Relaxed point defects in MgAl2SiC3 (P63mc)

Each is one defect in a periodic cell, named by the atoms that it adds and removes. Nearby atoms may have rearranged, and its site needn't be the most stable one. Unless it was free, the lattice is the bulk crystal's, which may come from another functional.

Mg in place of one C atom (Al36C53Mg19Si18, charge -1, atomic moments summing to 0.3 μB), relaxed in r2SCAN:
126
Lattice="9.8442 0 0 4.9221 8.5253 0 0 0 16.5579" pbc="T T T"
Mg 9.844 0.026 0.126
Mg 4.924 2.828 0.139
Mg 8.227 2.828 0.126
Mg 11.461 2.827 0.126
Mg 6.578 5.692 0.14
Mg 13.114 5.692 0.139
Mg 3.255 0.017 0.167
Mg 6.592 0.017 0.168
Mg 9.846 5.651 0.168
C 9.842 1.892 1.432
C 9.843 7.576 1.544
C 3.272 1.885 1.644
C 6.569 1.885 1.646
C 4.918 4.733 1.613
C 8.209 4.732 1.639
C 11.474 4.731 1.643
C 6.563 7.582 1.639
C 13.121 7.585 1.645
Al 4.926 0.914 2.148
Al 3.281 3.789 2.124
Al 6.564 3.79 2.125
Al 4.923 6.631 2.126
Al 8.235 6.649 2.146
Al 11.458 6.65 2.148
Al 1.567 0.99 2.168
Al 8.281 0.99 2.171
Al 9.845 3.702 2.169
Al 3.284 1.892 3.909
Al 6.564 1.894 3.916
Al 8.203 4.74 3.911
Al 11.484 4.739 3.91
Al 6.566 7.575 3.912
Al 13.126 7.578 3.918
Al 4.921 4.735 3.956
Al 9.844 7.578 4.116
C 1.667 0.933 4.232
C 8.191 0.94 4.245
C 4.927 0.958 4.242
C 3.28 3.789 4.24
C 6.568 3.791 4.238
C 9.845 3.82 4.232
C 4.926 6.635 4.238
C 8.201 6.629 4.245
C 11.495 6.63 4.243
Al 9.852 1.899 4.494
Si 1.824 0.832 6.132
Si 8.006 0.834 6.144
Si 4.916 0.986 6.115
Si 3.292 3.795 6.093
Si 6.544 3.797 6.093
Si 9.837 4.001 6.132
Si 4.92 6.61 6.093
Si 8.167 6.608 6.12
Si 11.516 6.605 6.116
C 4.913 4.729 6.72
C 9.837 7.572 6.7
C 3.37 1.88 6.757
C 6.447 1.905 6.752
C 8.142 4.808 6.758
C 11.518 4.815 6.759
C 6.594 7.483 6.757
C 13.081 7.47 6.753
Mg 9.839 1.888 7.221
Mg 4.918 2.799 8.381
Mg 1.903 2.994 8.434
Mg 7.932 2.997 8.427
Mg 6.601 5.704 8.38
Mg 9.844 5.693 8.436
Mg 13.087 5.701 8.381
Mg 4.921 8.211 8.429
Mg 8.213 8.519 8.436
Mg 11.464 8.513 8.444
C 4.925 0.939 9.921
C 3.292 3.796 9.93
C 6.559 3.796 9.94
C 4.925 6.625 9.943
C 8.213 6.637 9.906
C 11.479 6.639 9.917
C 1.677 0.931 9.966
C 8.175 0.932 9.96
C 9.848 3.83 9.968
Al 9.843 1.894 10.269
Al 4.92 4.734 10.429
Al 3.307 1.885 10.461
Al 6.537 1.884 10.46
Al 8.199 4.767 10.461
Al 11.49 4.764 10.461
Al 6.588 7.559 10.461
Al 9.838 7.573 10.464
Al 13.102 7.561 10.46
Al 1.623 0.958 12.203
Al 8.221 0.958 12.208
Al 9.845 3.767 12.201
Al 4.922 0.947 12.316
Al 3.282 3.789 12.289
Al 6.563 3.789 12.277
Al 4.922 6.631 12.273
Al 8.203 6.63 12.344
Al 11.484 6.631 12.324
C 3.273 1.891 12.546
C 6.565 1.892 12.546
C 9.841 1.892 12.547
C 4.92 4.735 12.547
C 8.204 4.727 12.547
C 11.479 4.729 12.546
C 6.556 7.582 12.547
C 13.125 7.58 12.546
C 9.841 7.576 12.563
Si 3.275 1.89 14.407
Si 6.576 1.893 14.407
Si 9.846 1.897 14.397
Si 4.926 4.74 14.413
Si 8.217 4.728 14.408
Si 11.478 4.733 14.408
Si 6.562 7.595 14.408
Si 9.848 7.583 14.434
Si 13.13 7.591 14.407
C 1.658 0.95 15.029
C 8.202 0.949 15.028
C 4.931 0.961 15.014
C 3.286 3.794 15.021
C 6.574 3.794 15.026
C 9.853 3.807 15.029
C 4.93 6.643 15.027
C 8.206 6.634 15.007
C 11.498 6.636 15.012

Mg in place of one C atom (Al36C53Mg19Si18, charge -3, atomic moments summing to 0.4 μB), loosely relaxed in r2SCAN:
126
Lattice="9.8442 0 0 4.9221 8.5253 0 0 0 16.5579" pbc="T T T"
Mg 4.936 2.796 0.07
Mg 9.834 5.634 0.083
Mg 13.069 5.614 0.138
Mg 3.341 -0.001 0.225
Mg 14.679 8.442 0.201
Mg 11.41 8.502 0.171
C 9.827 1.847 1.613
C 4.9 4.686 1.635
C 11.473 4.712 1.648
C 3.27 1.855 1.675
C 6.544 1.876 1.657
C 8.208 4.711 1.653
C 6.54 7.534 1.671
C 13.101 7.543 1.732
C 9.827 7.568 1.658
Al 1.622 0.922 2.132
Al 8.181 0.938 2.147
Al 3.26 3.743 2.117
Al 9.843 3.74 2.097
Al 6.57 3.776 2.079
Al 4.908 6.576 2.144
Al 8.19 6.596 2.132
Al 4.921 0.948 2.18
Al 11.46 6.604 2.154
Al 4.913 4.698 3.929
Al 8.202 4.713 3.909
Al 11.475 4.715 3.933
Al 6.548 7.543 3.937
Al 13.113 7.55 3.919
Al 3.266 1.876 3.959
Al 6.556 1.898 3.967
Al 9.833 1.873 3.991
Al 9.83 7.56 3.967
C 1.633 0.918 4.246
C 8.191 0.927 4.248
C 9.842 3.772 4.239
C 4.911 6.598 4.247
C 4.918 0.934 4.254
C 3.271 3.773 4.253
C 6.564 3.788 4.254
C 8.198 6.611 4.255
C 11.47 6.611 4.269
Si 1.637 0.934 6.107
Si 4.917 0.946 6.11
Si 8.185 0.934 6.103
Si 3.273 3.788 6.112
Si 6.553 3.794 6.109
Si 9.835 3.777 6.1
Si 4.908 6.601 6.098
Si 8.188 6.609 6.114
Si 11.482 6.611 6.127
C 3.28 1.885 6.709
C 6.539 1.886 6.702
C 9.827 1.882 6.689
C 4.901 4.73 6.732
C 8.202 4.724 6.734
C 11.463 4.716 6.741
C 6.539 7.548 6.726
C 9.826 7.566 6.746
C 13.124 7.551 6.731
Mg 9.843 0.035 8.341
Mg 3.306 0.048 8.396
Mg 6.577 0.049 8.417
Mg 1.686 2.888 8.389
Mg 4.939 2.882 8.441
Mg 8.152 2.875 8.367
Mg 6.539 5.723 8.442
Mg 9.832 5.685 8.441
Mg 3.325 5.73 8.471
C 1.674 1.009 9.675
C 8.189 0.997 9.689
C 6.555 3.815 9.739
C 4.943 0.992 9.927
C 3.309 3.827 9.858
C 9.843 3.858 9.903
C 8.198 6.682 9.943
C 11.537 6.692 9.899
C 4.951 6.68 10.01
Al 9.837 1.873 10.298
Al 3.261 1.927 10.433
Al 8.106 4.737 10.436
Al 11.545 4.788 10.432
Al 9.88 7.612 10.417
Al 6.567 7.734 10.427
Al 6.613 1.962 10.454
Al 4.968 4.707 10.492
Al 13.152 7.712 10.452
Al 9.844 3.85 12.032
Al 8.201 6.702 12.12
Al 4.931 0.974 12.211
Al 4.954 6.661 12.227
Al 11.553 6.724 12.238
Al 1.43 1.251 12.316
Al 8.413 1.176 12.383
Al 3.27 3.807 12.408
C 3.271 1.895 12.51
C 6.589 1.878 12.531
C 8.18 4.83 12.514
C 11.499 4.836 12.495
C 9.868 7.596 12.507
C 4.92 4.767 12.571
C 6.567 7.722 12.604
C 13.186 7.693 12.635
Al 6.573 3.793 12.712
Si 9.83 2.445 13.776
Mg 0.129 0.053 14.182
Si 7.349 7.845 14.308
Si 6.608 1.724 14.445
Si 3.305 1.787 14.421
Si 11.401 4.719 14.372
Si 8.277 4.753 14.398
Si 9.811 7.56 14.383
Si 4.801 4.801 14.453
Si 12.868 7.442 14.574
C 6.591 3.772 14.941
C 4.968 0.956 15.033
C 3.237 3.733 14.965
C 11.339 6.533 15.028
C 9.836 3.854 15.111
C 8.309 6.504 15.109
C 4.618 6.536 15.2
C 7.964 0.665 15.29
C 1.968 0.77 15.309
Mg 1.592 2.685 16.519
Mg 8.272 2.692 16.535
Mg 6.511 5.78 16.532

Mg in place of one Si atom (Al36C54Mg19Si17, charge -2), relaxed in r2SCAN:
126
Lattice="9.8442 0 0 4.9221 8.5253 0 0 0 16.5579" pbc="T T T"
Mg 3.283 0.004 0.1
Mg 6.568 0.004 0.098
Mg 9.847 0.007 0.086
Mg 1.643 2.842 0.082
Mg 4.923 2.839 0.111
Mg 8.204 2.838 0.079
Mg 6.569 5.689 0.11
Mg 9.845 5.683 0.097
Mg 13.123 5.69 0.111
C 9.841 1.894 1.627
C 4.92 4.736 1.634
C 8.198 4.737 1.649
C 11.484 4.737 1.649
C 9.841 7.578 1.627
C 3.283 1.896 1.653
C 6.557 1.896 1.651
C 6.562 7.572 1.653
C 13.121 7.571 1.653
Al 1.641 0.95 2.126
Al 4.924 0.948 2.137
Al 8.205 0.949 2.125
Al 3.282 3.793 2.134
Al 6.564 3.792 2.134
Al 9.845 3.791 2.126
Al 4.923 6.634 2.135
Al 8.208 6.633 2.137
Al 11.482 6.633 2.137
Al 3.282 1.896 3.949
Al 6.562 7.577 3.95
Al 13.125 7.577 3.949
Al 6.561 1.896 3.95
Al 9.843 1.895 3.962
Al 4.921 4.737 3.957
Al 8.202 4.737 3.953
Al 11.485 4.737 3.954
Al 9.843 7.579 3.967
C 1.644 0.95 4.25
C 4.924 0.949 4.256
C 8.204 0.95 4.25
C 3.285 3.793 4.256
C 6.563 3.793 4.256
C 9.846 3.793 4.252
C 4.924 6.633 4.257
C 8.207 6.635 4.256
C 11.486 6.635 4.256
Si 1.638 0.946 6.115
Si 4.918 0.949 6.12
Si 8.2 0.946 6.115
Si 3.279 3.79 6.119
Si 6.558 3.789 6.119
Si 9.841 3.786 6.116
Si 4.919 6.627 6.12
Si 8.196 6.628 6.12
Si 11.486 6.628 6.12
C 3.276 1.893 6.736
C 6.551 1.893 6.735
C 9.836 1.886 6.723
C 4.914 4.729 6.745
C 8.191 4.733 6.732
C 11.481 4.733 6.733
C 6.553 7.57 6.735
C 9.836 7.571 6.743
C 13.119 7.57 6.736
Mg 3.272 0.008 8.425
Mg 6.573 0.007 8.426
Mg 9.843 0.007 8.422
Mg 4.923 2.846 8.443
Mg 8.204 2.845 8.415
Mg 11.482 2.845 8.416
Mg 6.563 5.683 8.445
Mg 9.844 5.674 8.423
Mg 13.125 5.685 8.446
C 1.654 0.947 9.835
C 8.196 0.947 9.83
C 9.846 3.807 9.803
C 4.925 0.954 9.919
C 3.282 3.795 9.922
C 6.567 3.795 9.921
C 4.925 6.635 9.917
C 8.204 6.633 9.919
C 11.49 6.633 9.924
Al 3.266 1.891 10.436
Al 6.578 1.888 10.437
Al 9.841 1.908 10.405
Al 8.226 4.722 10.439
Al 11.46 4.722 10.44
Al 6.559 7.596 10.436
Al 9.842 7.579 10.433
Al 13.128 7.598 10.437
Al 4.92 4.739 10.46
Al 1.617 0.964 12.29
Al 4.923 0.953 12.272
Al 8.228 0.965 12.305
Al 3.273 3.786 12.306
Al 6.57 3.788 12.302
Al 4.923 6.644 12.315
Al 8.2 6.633 12.263
Al 11.487 6.633 12.264
C 9.842 1.897 12.375
Al 9.843 3.766 12.356
C 3.275 1.887 12.549
C 6.564 1.888 12.55
C 8.205 4.74 12.549
C 11.476 4.739 12.549
C 6.565 7.587 12.548
C 9.841 7.578 12.546
C 13.118 7.585 12.55
C 4.919 4.736 12.555
Si 3.278 1.838 14.434
Si 6.571 1.842 14.435
Si 4.923 4.742 14.423
Si 8.249 4.766 14.436
Si 11.441 4.77 14.435
Si 6.61 7.617 14.434
Si 9.843 7.581 14.415
Si 13.082 7.614 14.436
Mg 9.849 1.89 14.46
C 4.927 0.967 15.019
C 3.284 3.791 15.033
C 6.572 3.792 15.036
C 4.927 6.649 15.039
C 8.201 6.634 15.019
C 11.499 6.633 15.021
C 1.816 0.851 15.144
C 8.047 0.859 15.144
C 9.847 3.997 15.12

Al in place of one C atom (Al37C53Mg18Si18, charge -1), relaxed in r2SCAN:
126
Lattice="9.8442 0 0 4.9221 8.5253 0 0 0 16.5579" pbc="T T T"
Mg 9.845 0.025 0.122
Mg 4.925 2.833 0.126
Mg 8.228 2.827 0.122
Mg 11.462 2.826 0.122
Mg 6.574 5.688 0.126
Mg 13.12 5.688 0.126
Mg 3.253 0.017 0.156
Mg 6.595 0.016 0.155
Mg 9.847 5.647 0.157
C 9.843 1.89 1.443
C 3.273 1.887 1.633
C 6.568 1.887 1.631
C 4.919 4.731 1.605
C 8.207 4.729 1.63
C 11.477 4.728 1.633
C 6.561 7.579 1.63
C 9.843 7.575 1.57
C 13.124 7.58 1.631
Al 4.925 0.927 2.131
Al 3.286 3.789 2.116
Al 6.561 3.79 2.115
Al 4.924 6.626 2.116
Al 8.224 6.641 2.129
Al 11.47 6.641 2.131
Al 1.575 0.985 2.158
Al 8.273 0.985 2.157
Al 9.846 3.709 2.158
Al 3.289 1.893 3.899
Al 6.56 1.894 3.901
Al 8.201 4.74 3.897
Al 11.489 4.74 3.898
Al 6.567 7.57 3.897
Al 13.126 7.571 3.902
Al 4.923 4.734 3.964
Al 9.846 7.577 4.024
C 1.674 0.929 4.215
C 8.182 0.933 4.215
C 4.927 0.953 4.229
C 3.281 3.787 4.236
C 6.571 3.789 4.235
C 9.847 3.825 4.215
C 4.927 6.635 4.235
C 8.205 6.63 4.233
C 11.493 6.63 4.23
Al 9.848 1.895 4.423
Si 1.829 0.83 6.103
Si 8.012 0.834 6.102
Si 4.92 0.967 6.102
Si 3.285 3.788 6.095
Si 6.558 3.788 6.095
Si 9.84 4.005 6.103
Si 4.921 6.622 6.095
Si 8.184 6.616 6.107
Si 11.502 6.614 6.104
C 3.359 1.87 6.74
C 6.473 1.885 6.736
C 4.915 4.728 6.719
C 8.162 4.8 6.745
C 11.506 4.808 6.742
C 6.599 7.502 6.744
C 13.078 7.498 6.737
C 9.839 7.57 6.706
Al 9.841 1.889 7.021
Mg 4.921 2.805 8.384
Mg 6.596 5.7 8.384
Mg 9.847 5.697 8.444
Mg 13.095 5.698 8.384
Mg 8.219 8.519 8.443
Mg 11.471 8.516 8.444
Mg 1.802 2.936 8.476
Mg 8.041 2.939 8.475
Mg 4.928 8.331 8.476
C 4.927 0.94 9.911
C 3.288 3.793 9.923
C 6.566 3.793 9.931
C 4.927 6.631 9.932
C 8.217 6.638 9.912
C 11.481 6.639 9.912
C 1.681 0.929 10.004
C 8.175 0.931 10
C 9.85 3.832 10.005
Al 9.845 1.894 10.288
Al 4.923 4.734 10.425
Al 3.314 1.886 10.465
Al 6.533 1.885 10.465
Al 8.197 4.768 10.467
Al 11.495 4.767 10.466
Al 6.589 7.554 10.467
Al 9.844 7.576 10.468
Al 13.103 7.556 10.465
Al 1.626 0.957 12.193
Al 8.222 0.957 12.195
Al 9.847 3.769 12.192
Al 4.924 0.947 12.337
Al 3.283 3.788 12.29
Al 6.565 3.788 12.283
Al 4.924 6.632 12.281
Al 8.205 6.629 12.343
Al 11.487 6.63 12.339
C 4.921 4.734 12.545
C 3.276 1.892 12.554
C 6.566 1.892 12.554
C 9.843 1.891 12.559
C 8.205 4.728 12.555
C 11.482 4.729 12.554
C 6.559 7.58 12.555
C 9.843 7.575 12.566
C 13.127 7.58 12.554
Si 3.274 1.891 14.41
Si 6.58 1.891 14.41
Si 9.849 1.896 14.4
Si 4.927 4.739 14.411
Si 8.219 4.728 14.411
Si 11.479 4.73 14.41
Si 6.564 7.595 14.41
Si 9.849 7.581 14.437
Si 13.132 7.594 14.41
C 1.66 0.948 15.04
C 8.204 0.949 15.04
C 4.932 0.958 15.017
C 3.289 3.794 15.026
C 6.575 3.793 15.028
C 9.854 3.807 15.04
C 4.931 6.641 15.029
C 8.21 6.635 15.016
C 11.498 6.636 15.017

Al in place of one Mg atom (Al37C54Mg17Si18, charge +1), loosely relaxed in r2SCAN:
126
Lattice="9.8442 0 0 4.9221 8.5253 0 0 0 16.5579" pbc="T T T"
Mg 3.26 0.017 0.105
Mg 6.578 0.016 0.107
Mg 1.645 2.814 0.104
Mg 4.923 2.842 0.115
Mg 8.197 2.821 0.101
Mg 3.302 5.687 0.106
Mg 6.543 5.687 0.102
Mg 9.839 5.678 0.177
Al 14.75 8.509 0.322
C 9.839 1.819 1.448
C 6.498 7.607 1.456
C 13.176 7.605 1.485
C 3.262 1.882 1.645
C 6.568 1.884 1.634
C 4.918 4.741 1.631
C 8.201 4.732 1.646
C 11.476 4.731 1.651
C 9.837 7.57 1.653
Al 4.921 0.949 2.124
Al 9.844 3.706 2.124
Al 3.284 3.786 2.124
Al 6.558 3.786 2.122
Al 8.136 6.669 2.124
Al 11.541 6.663 2.124
Al 1.613 0.933 2.182
Al 8.222 0.945 2.184
Al 4.928 6.643 2.184
Al 3.29 1.898 3.933
Al 6.546 1.899 3.948
Al 8.204 4.735 3.885
Al 11.479 4.735 3.888
Al 9.841 7.572 3.888
Al 4.919 4.716 3.953
C 9.844 3.796 4.236
C 8.21 6.627 4.236
C 11.481 6.628 4.236
Al 13.124 7.576 4.212
C 4.921 0.941 4.25
C 1.651 0.954 4.254
C 8.193 0.955 4.254
Al 9.842 1.895 4.279
C 3.275 3.791 4.25
C 6.57 3.792 4.25
C 4.923 6.616 4.254
Al 6.562 7.575 4.264
Si 4.917 0.937 6.107
Si 1.674 0.964 6.138
Si 8.161 0.958 6.137
Si 3.27 3.786 6.107
Si 6.565 3.789 6.107
Si 9.84 3.835 6.115
Si 4.914 6.587 6.136
Si 8.238 6.602 6.114
Si 11.449 6.609 6.112
C 6.549 1.888 6.744
C 9.834 1.896 6.659
C 4.911 4.723 6.742
C 8.2 4.731 6.747
C 11.471 4.734 6.748
C 6.562 7.565 6.662
C 9.836 7.563 6.747
C 13.109 7.564 6.675
C 3.278 1.888 6.75
Mg 0 0.001 8.429
Mg 3.307 0.001 8.428
Mg 4.922 2.842 8.41
Mg 1.654 2.865 8.427
Mg 8.196 2.864 8.428
Mg 6.579 5.669 8.427
Mg 9.847 5.687 8.433
Mg 13.111 5.669 8.426
Mg 11.464 8.522 8.426
C 1.644 0.952 9.88
C 4.927 0.95 9.914
C 8.21 0.952 9.887
C 3.285 3.795 9.913
C 6.569 3.795 9.911
C 9.849 3.793 9.891
C 4.927 6.638 9.889
C 8.208 6.635 9.892
C 11.488 6.635 9.896
Al 3.279 1.894 10.422
Al 6.567 1.895 10.42
Al 9.848 1.9 10.422
Al 4.924 4.741 10.419
Al 8.211 4.741 10.433
Al 11.479 4.74 10.433
Al 6.569 7.581 10.421
Al 9.844 7.572 10.433
Al 13.123 7.578 10.421
Al 4.926 0.95 12.244
Al 3.285 3.793 12.244
Al 6.565 3.792 12.245
Al 4.925 6.637 12.246
Al 8.208 0.949 12.251
Al 1.643 0.95 12.265
Al 9.847 3.79 12.278
Al 8.204 6.635 12.276
Al 11.49 6.635 12.271
C 3.282 1.895 12.534
C 6.566 1.894 12.539
C 9.843 1.892 12.529
C 4.923 4.742 12.54
C 8.201 4.736 12.533
C 11.486 4.736 12.534
C 6.56 7.58 12.529
C 9.844 7.58 12.535
C 13.128 7.58 12.529
Si 3.291 1.902 14.396
Si 6.564 1.901 14.399
Si 9.852 1.891 14.397
Si 4.927 4.737 14.401
Si 8.211 4.744 14.399
Si 11.488 4.744 14.4
Si 6.562 7.591 14.397
Si 9.85 7.58 14.401
Si 13.138 7.589 14.396
C 1.64 0.95 15.012
C 8.238 0.94 15.029
C 4.932 0.96 15.026
C 3.294 3.797 15.027
C 6.571 3.798 15.027
C 9.854 3.8 15.01
C 8.213 6.639 15.011
C 11.497 6.641 15.014
C 4.93 6.676 15.034

Si in place of one Mg atom (Al36C54Mg17Si19, charge +2), loosely relaxed in r2SCAN:
126
Lattice="9.8442 0 0 4.9221 8.5253 0 0 0 16.5579" pbc="T T T"
Mg 6.573 0.047 0.06
Mg 3.265 0.051 0.06
Mg 1.676 2.804 0.06
Mg 4.925 2.844 0.081
Mg 8.167 2.812 0.059
Mg 3.326 5.667 0.06
Mg 6.519 5.667 0.058
Mg 9.842 5.682 0.147
Si 14.748 8.51 0.654
C 9.839 1.75 1.438
C 6.437 7.643 1.442
C 13.231 7.637 1.462
C 3.265 1.884 1.625
C 6.564 1.888 1.607
C 4.918 4.737 1.604
C 8.19 4.727 1.632
C 11.484 4.728 1.64
C 9.837 7.58 1.641
Al 4.922 0.962 2.122
Al 9.843 3.707 2.103
Al 3.295 3.782 2.122
Al 6.544 3.779 2.121
Al 8.132 6.67 2.104
Al 11.549 6.668 2.103
Al 1.662 0.961 2.238
Al 8.167 0.97 2.24
Al 4.923 6.584 2.242
Al 8.205 4.737 3.866
Al 11.476 4.736 3.867
Al 9.84 7.57 3.866
Al 3.299 1.904 3.988
Al 6.534 1.906 4.015
Al 4.918 4.704 4.023
C 4.919 0.933 4.248
C 3.266 3.794 4.248
C 6.576 3.797 4.248
C 9.843 3.789 4.211
C 8.202 6.631 4.212
C 11.485 6.632 4.211
C 1.652 0.954 4.26
C 8.19 0.957 4.259
C 4.923 6.615 4.26
Al 13.123 7.576 4.327
Al 9.841 1.893 4.354
Al 6.56 7.576 4.354
Si 4.914 0.926 6.108
Si 3.259 3.792 6.108
Si 6.575 3.794 6.109
Si 9.838 3.844 6.107
Si 8.247 6.598 6.107
Si 11.437 6.602 6.103
Si 1.682 0.97 6.156
Si 8.153 0.968 6.154
Si 4.916 6.575 6.155
C 9.834 1.898 6.634
C 6.562 7.564 6.637
C 13.106 7.564 6.64
C 3.281 1.892 6.735
C 6.543 1.891 6.725
C 4.911 4.717 6.724
C 8.205 4.735 6.729
C 11.462 4.737 6.73
C 9.836 7.554 6.729
Mg 4.922 2.841 8.418
Mg 8.204 2.872 8.445
Mg 11.494 2.87 8.444
Mg 6.589 5.669 8.446
Mg 9.848 5.686 8.439
Mg 13.105 5.668 8.443
Mg 8.232 8.52 8.443
Mg 11.461 8.516 8.442
Mg 0.003 0.002 8.46
C 4.928 0.947 9.901
C 1.644 0.951 9.859
C 8.212 0.95 9.866
C 3.283 3.796 9.902
C 6.574 3.797 9.902
C 9.85 3.791 9.878
C 4.928 6.639 9.866
C 8.208 6.636 9.878
C 11.49 6.635 9.88
Al 3.276 1.891 10.416
Al 6.571 1.892 10.413
Al 9.849 1.897 10.426
Al 4.925 4.745 10.413
Al 8.219 4.745 10.434
Al 11.473 4.744 10.433
Al 6.568 7.581 10.426
Al 9.845 7.564 10.433
Al 13.125 7.578 10.424
Al 4.927 0.948 12.224
Al 3.284 3.794 12.224
Al 6.569 3.793 12.223
Al 8.207 0.95 12.264
Al 1.645 0.951 12.28
Al 9.848 3.786 12.293
Al 4.926 6.635 12.263
Al 8.202 6.636 12.291
Al 11.492 6.636 12.287
C 3.288 1.898 12.511
C 6.561 1.897 12.515
C 9.844 1.89 12.525
C 4.924 4.734 12.516
C 8.203 4.736 12.529
C 11.487 4.736 12.53
C 6.56 7.58 12.525
C 9.845 7.58 12.53
C 13.129 7.58 12.523
Si 3.299 1.906 14.368
Si 6.556 1.908 14.371
Si 9.853 1.875 14.4
Si 4.929 4.727 14.372
Si 8.21 4.741 14.392
Si 11.491 4.741 14.393
Si 6.55 7.598 14.4
Si 9.85 7.582 14.394
Si 13.15 7.595 14.397
C 1.666 0.965 14.974
C 4.933 0.962 15.012
C 8.21 0.957 14.986
C 3.298 3.795 15.012
C 6.57 3.796 15.012
C 9.854 3.792 15.011
C 4.931 6.641 14.989
C 8.208 6.642 15.011
C 11.503 6.643 15.014

Si in place of one Mg atom (Al36C54Mg17Si19, charge +1, atomic moments summing to 0.5 μB), relaxed in r2SCAN:
126
Lattice="9.8442 0 0 4.9221 8.5253 0 0 0 16.5579" pbc="T T T"
Mg 3.251 0.049 0.061
Mg 6.596 0.05 0.059
Mg 1.668 2.794 0.062
Mg 4.926 2.845 0.071
Mg 8.177 2.798 0.061
Mg 3.34 5.687 0.059
Mg 6.51 5.683 0.06
Mg 9.845 5.685 0.145
Si -0.001 -0.001 0.625
C 9.842 1.77 1.493
C 6.454 7.638 1.493
C 13.227 7.636 1.5
C 3.271 1.888 1.639
C 6.564 1.89 1.626
C 4.92 4.738 1.622
C 8.2 4.734 1.644
C 11.479 4.735 1.651
C 9.841 7.572 1.653
Al 4.924 0.955 2.12
Al 9.845 3.705 2.116
Al 3.29 3.788 2.12
Al 6.554 3.785 2.121
Al 8.131 6.674 2.116
Al 11.559 6.674 2.115
Al 1.665 0.962 2.246
Al 8.174 0.969 2.245
Al 4.925 6.593 2.246
Al 8.207 4.738 3.879
Al 11.48 4.739 3.878
Al 9.844 7.573 3.878
Al 3.305 1.908 3.978
Al 6.537 1.908 3.998
Al 4.921 4.706 4.004
C 9.846 3.796 4.226
C 8.21 6.63 4.226
C 11.483 6.63 4.227
C 4.923 0.936 4.254
C 1.659 0.959 4.269
C 8.189 0.96 4.269
Al 9.844 1.897 4.317
C 3.271 3.796 4.254
C 6.577 3.797 4.253
C 4.925 6.613 4.269
Al 6.564 7.576 4.316
Al 13.124 7.577 4.302
Si 4.917 0.931 6.114
Si 3.265 3.792 6.114
Si 6.573 3.793 6.114
Si 9.841 3.846 6.111
Si 8.251 6.599 6.111
Si 11.436 6.602 6.111
Si 1.681 0.97 6.154
Si 8.158 0.969 6.154
Si 4.919 6.579 6.154
C 9.835 1.902 6.636
C 6.567 7.563 6.637
C 13.105 7.563 6.642
C 3.281 1.892 6.744
C 6.546 1.891 6.736
C 4.913 4.719 6.734
C 8.204 4.734 6.74
C 11.468 4.735 6.743
C 9.837 7.561 6.744
Mg 0 0 8.448
Mg 4.92 2.841 8.422
Mg 8.203 2.865 8.445
Mg 11.489 2.864 8.443
Mg 6.582 5.672 8.445
Mg 9.845 5.685 8.436
Mg 13.107 5.671 8.443
Mg 8.225 8.519 8.443
Mg 11.465 8.516 8.443
C 1.637 0.947 9.845
C 4.926 6.642 9.849
C 4.925 0.943 9.895
C 8.214 0.947 9.85
C 3.278 3.796 9.895
C 6.573 3.796 9.894
C 9.847 3.787 9.881
C 8.202 6.636 9.882
C 11.492 6.636 9.884
Al 3.266 1.885 10.41
Al 6.576 1.887 10.409
Al 9.846 1.886 10.433
Al 8.218 4.744 10.429
Al 11.47 4.743 10.429
Al 4.922 4.752 10.408
Al 6.556 7.583 10.433
Al 9.843 7.562 10.429
Al 13.132 7.582 10.432
Al 4.923 0.946 12.2
Al 3.281 3.791 12.2
Al 6.565 3.791 12.201
Al 1.647 0.951 12.322
Al 8.199 0.951 12.312
Al 9.845 3.784 12.288
Al 4.922 6.625 12.313
Al 8.199 6.634 12.286
Al 11.49 6.634 12.281
C 3.293 1.901 12.488
C 6.548 1.9 12.487
C 9.842 1.889 12.528
C 4.92 4.72 12.487
C 8.199 4.733 12.524
C 11.485 4.733 12.525
C 6.558 7.578 12.527
C 9.842 7.579 12.525
C 13.125 7.577 12.525
Si 3.304 1.908 14.347
Si 6.548 1.907 14.345
Si 4.925 4.718 14.345
Si 9.846 1.872 14.411
Si 8.206 4.739 14.39
Si 11.488 4.739 14.391
Si 6.544 7.592 14.41
Si 9.847 7.581 14.391
Si 13.148 7.592 14.408
C 1.695 0.981 14.945
C 8.164 0.982 14.944
C 4.93 6.582 14.942
C 4.93 0.964 15.003
C 3.297 3.792 15.002
C 6.564 3.792 14.999
C 9.853 3.794 15.006
C 8.21 6.64 15.007
C 11.495 6.639 15.009
